Relaxed surfaces of CuNpTe2 (P21/c)

Miller indices refer to the conventional cell with roughly a = 7.2 Å, b = 8.0 Å, c = 7.6 Å, beta = 97.4°. A slab's termination, or an adsorbate's site, needn't be the most stable one. Unless it was free, the lattice is the bulk crystal's, which may come from another functional.

A (011) slab (8 Cu, 8 Np and 16 Te atoms, net moment 32 μB), relaxed in r2SCAN:
32
Lattice="7.1504 0 0 -0.7555 11.0207 0 0 0 25.2041" pbc="T T F"
Te 0.276 8.114 7.925
Te 3.714 9.998 8.027
Te 3.068 4.525 8.171
Np 5.038 1.973 8.74
Cu 6.018 9.992 9.125
Te 0.873 1.243 9.201
Np 4.781 7.081 9.157
Cu 1.07 6.115 9.296
Te 6.313 4.676 10.469
Np 1.646 9.677 10.456
Np 2.073 3.654 11.098
Cu 6.781 0.607 11.439
Te 2.559 6.814 11.432
Te 4.198 1.211 11.472
Te 5.863 8.926 11.721
Cu -0.011 6.649 12.077
Cu 6.406 4.371 13.127
Te 0.532 2.094 13.483
Te 2.197 9.809 13.732
Te 3.836 4.207 13.772
Cu -0.386 10.414 13.765
Np 4.321 7.366 14.107
Np 4.749 1.344 14.748
Te 0.082 6.345 14.736
Cu 5.325 4.906 15.908
Np 1.614 3.939 16.047
Te 5.522 9.777 16.003
Cu 0.377 1.029 16.079
Np 1.357 9.047 16.464
Te 3.327 6.496 17.033
Te 2.681 1.022 17.177
Te 6.119 2.907 17.279

A (11-1) slab (12 Cu, 12 Np and 24 Te atoms, net moment 48 μB), relaxed in r2SCAN:
48
Lattice="9.9246 0 0 -4.6073 9.6827 0 0 0 28.2335" pbc="T T F"
Te 0.479 3.135 7.602
Te 4.699 2.09 7.953
Te 3.359 9.621 8.626
Te -1.911 6.496 8.678
Np 7.477 3.287 8.9
Cu 0.334 5.252 8.91
Np 0.288 8.947 9.313
Cu -0.035 1.448 9.492
Np 2.587 3.24 9.994
Np 5.24 7.546 10.032
Te 2.02 0.153 10.294
Te 1.89 6.388 10.554
Te 5.355 4.528 10.968
Cu -0.793 5.773 11.07
Cu 7.843 0.663 11.158
Te -0.81 3.068 11.562
Te 5.332 0.408 12.155
Cu 6.663 2.724 12.395
Cu 0.596 7.416 12.618
Te 4.596 8.715 12.761
Te -1.949 6.787 13.218
Np 2.199 0.249 13.437
Te 2.682 3.318 13.397
Np 4.769 5.671 13.858
Np -0.162 4.43 14.375
Np 7.015 0.169 14.797
Te 1.925 6.783 14.836
Te 6.557 3.315 15.016
Te 0.012 1.386 15.472
Cu 4.011 2.685 15.616
Cu -2.056 7.378 15.838
Te 3.883 0.01 16.079
Te 5.417 7.033 16.672
Cu -3.236 9.438 17.075
Cu 5.4 4.329 17.164
Te -0.747 5.574 17.266
Te 2.717 3.714 17.679
Te 7.195 0.265 17.94
Np -0.633 2.555 18.202
Np 2.021 6.861 18.24
Cu 4.642 8.653 18.741
Np 4.319 1.154 18.92
Cu 4.273 4.849 19.324
Np -2.87 6.814 19.333
Te 1.249 0.481 19.608
Te 6.518 3.606 19.555
Te -0.092 8.011 20.281
Te 4.128 6.966 20.632

A (111) slab (12 Cu, 12 Np and 24 Te atoms, net moment 48 μB), relaxed in r2SCAN:
48
Lattice="10.723 0 0 -5.2718 9.6079 0 0 0 28.0015" pbc="T T F"
Te -3.34 6.602 7.654
Te 3.531 5.34 8.203
Te 0.152 0.963 8.617
Te 0.478 8.034 8.577
Cu -1.285 6.148 9.031
Np -2.536 8.951 9.521
Np 3.518 8.112 9.603
Np 6.183 4.811 9.859
Np 1.605 3.641 9.993
Te 4.343 2.092 10.329
Cu 0.438 9.477 10.695
Cu -0.84 1.729 10.827
Te -1.43 4.356 10.839
Cu 0.215 6.78 10.909
Te 6.084 7.582 11.36
Te 7.892 0.455 11.941
Te 2.421 5.936 12.014
Te -1.176 8.367 12.521
Te 1.016 1.84 12.821
Cu 4.854 9.18 12.967
Te 6.025 4.192 13.052
Np 4.095 1.752 13.628
Np 8.866 2.828 13.773
Cu 1.509 4.252 13.823
Cu 3.942 5.356 14.178
Np -3.415 6.78 14.229
Np 1.356 7.856 14.374
Te -0.573 5.416 14.949
Cu 0.597 0.428 15.035
Te 4.435 7.768 15.181
Te 6.627 1.241 15.48
Te 3.03 3.672 15.987
Te -2.441 9.153 16.06
Te -0.633 2.026 16.642
Cu 5.236 2.828 17.092
Te 6.881 5.252 17.162
Cu 6.291 7.879 17.175
Cu 5.013 0.131 17.307
Te 1.108 7.516 17.673
Np 3.846 5.967 18.008
Np -0.732 4.796 18.143
Np 1.933 1.496 18.398
Np 7.987 0.657 18.481
Cu 6.736 3.46 18.97
Te 4.973 1.574 19.424
Te 5.299 8.645 19.385
Te 1.92 4.268 19.798
Te 8.791 3.006 20.347

A (110) slab (8 Cu, 8 Np and 16 Te atoms, net moment 32 μB), relaxed in r2SCAN:
32
Lattice="7.6271 0 0 0.7082 10.6995 0 0 0 25.7784" pbc="T T F"
Te 6.166 5.795 7.684
Np 7.035 8.764 8.69
Te 4.108 0.314 8.863
Te 2.368 7.51 8.949
Np 5.952 2.997 9.201
Cu 0.504 5.779 9.286
Te 0.3 0.585 9.465
Cu 4.67 6.48 9.695
Cu 4.123 8.941 10.456
Te 0.501 4.01 11.113
Np 2.595 1.603 11.333
Te 4.235 4.423 11.267
Te 6.437 7.97 11.492
Cu 7.973 10.166 11.753
Np 2.031 6.636 11.986
Te 2.796 9.566 12.774
Te 5.539 1.133 13.004
Np 6.305 4.064 13.792
Cu 0.363 0.534 14.025
Te 1.898 2.73 14.286
Np 5.74 9.096 14.445
Te 4.1 6.277 14.511
Te 7.834 6.69 14.666
Cu 4.212 1.758 15.323
Cu 3.665 4.22 16.084
Te 8.035 10.114 16.313
Cu 7.831 4.921 16.493
Np 2.383 7.703 16.578
Te 5.967 3.189 16.829
Te 4.228 10.386 16.916
Np 1.3 1.936 17.088
Te 2.169 4.905 18.094
